Relaxed surfaces of SiS2 (I-42d)

Miller indices refer to the conventional cell with roughly a = 5.4 Å, c = 8.7 Å. A slab's termination, or an adsorbate's site, needn't be the most stable one. Unless it was free, the lattice is the bulk crystal's, which may come from another functional.

A (112) slab (40 S and 20 Si atoms), relaxed in r2SCAN+rVV10 with the first 24 atoms held:
60
Lattice="7.725 0 0 0 11.6541 0 0 0 28.1801" pbc="T T F"
S 7.628 0.399 12.644
S 2.029 3.312 12.644
S 7.628 6.226 12.644
S 2.029 9.139 12.644
S 3.96 0.528 12.79
S 5.696 3.442 12.79
S 3.96 6.355 12.79
S 5.696 9.269 12.79
Si 3.863 2.56 13.44
Si 5.794 5.474 13.44
Si 3.863 8.387 13.44
Si 5.794 11.301 13.44
S 5.891 0.046 15.536
S 3.765 2.959 15.536
S 5.891 5.873 15.536
S 3.765 8.786 15.536
S 1.834 0.175 15.682
S 0.097 3.088 15.682
S 1.834 6.002 15.682
S 0.097 8.915 15.682
Si 1.931 2.207 16.332
Si 0 5.121 16.332
Si 1.931 8.034 16.332
Si 0 10.948 16.332
S 2.033 3.274 6.431
S 5.623 2.973 6.771
Si 5.584 4.993 6.803
S 7.279 6.192 6.799
S 4.029 6.305 7.141
S 3.61 0.321 7.151
S 5.958 9.428 7.163
Si 3.498 2.518 7.518
Si 5.789 7.412 7.86
Si 4.78 10.778 8.437
S 3.796 9.135 9.454
S 5.832 0.56 9.621
S 3.771 3.292 9.566
S 1.671 0.874 9.89
S 0.099 3.87 9.86
S 1.88 6.73 9.894
S 5.929 6.836 9.926
S 0.168 9.591 9.895
Si 1.914 2.904 10.527
Si 0.03 5.896 10.537
Si 1.993 8.778 10.557
Si 7.636 11.582 10.575
S 3.95 11.531 18.063
S 1.975 2.635 18.443
S 7.453 5.545 18.413
S 7.576 11.391 18.418
S 5.505 3.021 18.481
S 2.283 8.106 18.467
Si 5.322 5.159 18.7
Si 4.229 7.215 18.738
S 5.849 8.655 18.854
Si 3.836 1.783 19.027
Si 5.614 10.765 19.09
S 4.449 5.931 20.489
S 5.608 0.106 21.031
S 3.839 1.216 21.096

A (110) slab (16 S and 8 Si atoms), relaxed in r2SCAN+rVV10:
24
Lattice="5.827 0 0 -0.7064 5.7841 0 0 0 27.4336" pbc="T T F"
S 0.832 2.072 6.195
S 2.892 4.947 7.045
Si 2.192 2.948 7.264
S 3.421 2.118 8.765
Si 2.926 0.038 8.871
S 0.178 5.193 8.964
S 3.094 5.141 10.705
Si 0.005 0.003 10.818
S 0.414 2.099 10.922
S 0.055 4.995 12.651
S 3.454 2.25 12.846
Si -0.341 2.899 12.753
S 0.54 2.25 14.588
Si 2.573 2.899 14.68
S 2.968 4.995 14.783
S 3.327 2.099 16.511
Si 2.918 0.003 16.616
S 0.181 5.141 16.729
S 3.091 5.193 18.47
Si 0.013 0.038 18.563
S 0.507 2.118 18.668
Si 5.105 2.948 20.17
S -0.022 4.947 20.389
S 3.745 2.072 21.238

A (112) slab (20 S and 10 Si atoms), relaxed in r2SCAN+rVV10 with the first 12 atoms held:
30
Lattice="5.827 0 0 0 7.725 0 0 0 28.0342" pbc="T T F"
S 3.221 2.029 12.498
S 0.308 7.628 12.498
S 0.178 3.96 12.644
S 3.092 5.696 12.644
Si 3.973 3.863 13.294
Si 1.06 5.794 13.294
S 3.574 3.765 15.39
S 0.661 5.891 15.39
S 3.445 0.097 15.536
S 0.532 1.834 15.536
Si 1.413 0 16.186
Si 4.326 1.931 16.186
S 5.423 3.931 6.779
S 2.533 5.745 7.047
Si 3.191 3.492 7.294
Si 0.697 5.294 7.818
S 2.957 3.773 9.53
S 5.61 6.01 9.542
S 2.731 0.118 9.735
S 5.633 1.836 9.738
Si 0.722 0.04 10.408
Si 3.591 1.97 10.4
S 0.941 3.976 17.886
S 3.977 2.077 18.317
S 1.082 7.562 18.297
S 3.852 5.738 18.595
Si 4.917 3.897 18.93
Si 1.745 5.605 18.937
S 0.898 5.508 20.94
S 5.585 3.754 20.967

A (310) slab (48 S and 24 Si atoms), relaxed in r2SCAN+rVV10 with the first 30 atoms held:
72
Lattice="9.6763 0 0 -1.8074 15.5771 0 0 0 24.0842" pbc="T T F"
Si 1.755 1.558 10.315
S -0.508 6.367 10.271
Si 5.689 9.346 10.315
S 3.427 14.155 10.271
S 6.968 2.59 10.358
S 1.226 10.379 10.358
S 3.749 1.772 11.048
S 7.684 9.561 11.048
Si 0.425 4.673 11.178
Si 4.36 12.462 11.178
S 5.794 5.627 11.309
S 0.052 13.416 11.309
S 0.608 0.915 11.999
Si 6.805 3.894 12.042
S 4.543 8.703 11.999
Si 1.064 11.683 12.042
S 2.342 4.927 12.086
S 6.277 12.715 12.086
S 8.8 4.109 12.775
S 3.058 11.897 12.775
Si 5.476 7.01 12.906
Si -0.266 14.798 12.906
S 6.911 0.175 13.037
S 1.169 7.964 13.037
S 5.659 3.251 13.726
S -0.082 11.04 13.726
Si 2.18 6.231 13.769
S 7.393 7.263 13.813
Si 6.114 14.019 13.769
S 1.651 15.052 13.813
S 6.072 14.259 7.113
S 2.163 6.362 7.2
S 1.361 12.81 7.357
S 5.576 0.861 7.915
S -0.143 8.634 7.904
Si -0.48 12.941 7.981
S 4.077 3.611 8.051
S 5.249 5.315 8.154
S 7.83 11.387 8.333
S 1.694 0.509 8.441
S 5.576 8.244 8.429
Si 7.799 14.765 8.389
Si 3.847 6.882 8.476
Si 4.903 14.897 8.838
Si 0.989 7.106 8.862
Si 5.054 2.271 9.42
Si -0.673 9.999 9.434
S 0.734 3.31 9.603
S 4.648 11.085 9.597
S 6.598 15.274 10.047
S 2.647 7.528 10.088
S 2.466 2.7 14.038
S 6.461 10.483 13.998
S 4.192 6.457 14.486
S -1.542 14.208 14.482
Si 6.489 1.5 14.646
Si 0.788 9.308 14.669
Si 3.168 1.12 15.248
Si 7.11 8.89 15.222
S 1.363 5.565 15.646
Si 5.228 11.059 15.608
S 5.295 13.268 15.65
S 8.304 1.379 15.742
Si 1.347 3.368 15.701
S 3.133 11.267 15.928
S 2.44 9.321 16.048
Si 8.727 3.402 16.114
S 5.084 1.11 16.179
S -0.666 8.899 16.172
S 7.516 4.794 16.737
S 5.811 9.401 16.884
S 1.963 1.668 16.973

A (101) slab (24 S and 12 Si atoms), relaxed in r2SCAN+rVV10:
36
Lattice="5.4624 0 0 0 10.2946 0 0 0 27.6101" pbc="T T F"
S 1.11 7.011 6.749
S 4.106 8.995 8.102
S 1.482 3.968 8.203
Si 0.118 7.4 8.406
S 1.517 0.587 9.063
Si 2.451 2.4 9.173
S 4.197 5.848 9.224
Si 5.438 4.288 9.737
Si 2.778 9.163 9.719
S 4.305 2.438 10.07
S 1.291 7.77 10.238
S 1.22 4.308 11.485
S 3.969 9.498 11.472
S 1.379 0.93 12.762
S 4.102 6.076 12.771
Si 5.461 4.507 13.247
Si 2.747 9.634 13.203
S 4.234 2.849 13.805
S 1.518 7.996 13.805
Si 5.461 1.19 14.363
Si 2.747 6.358 14.407
S 1.379 4.768 14.848
S 4.102 9.916 14.839
S 1.22 1.39 16.125
S 3.969 6.494 16.138
S 1.291 8.222 17.372
S 4.305 3.259 17.54
Si 5.438 1.409 17.873
Si 2.778 6.829 17.891
Si 2.451 3.297 18.437
S 4.197 10.145 18.386
S 1.517 5.111 18.547
Si 0.118 8.592 19.204
S 1.482 1.73 19.407
S 4.106 6.997 19.508
S 1.11 8.981 20.861
